Relaxed surfaces of RuZn (R-3m)

Miller indices refer to the conventional cell with roughly a = 2.7 Å, c = 25.7 Å. A slab's termination, or an adsorbate's site, needn't be the most stable one. Unless it was free, the lattice is the bulk crystal's, which may come from another functional.

A (0001) slab (4 Ru and 4 Zn atoms), relaxed in r2SCAN:
8
Lattice="2.7122 0 0 -1.3561 2.3489 0 0 0 29.5104" pbc="T T F"
Zn 0 0 7.222
Ru 1.356 0.783 9.402
Ru 0 0 11.425
Zn 1.356 0.783 13.609
Zn 0 1.566 15.901
Ru 0 0 18.086
Ru 0 1.566 20.109
Zn 0 0 22.288
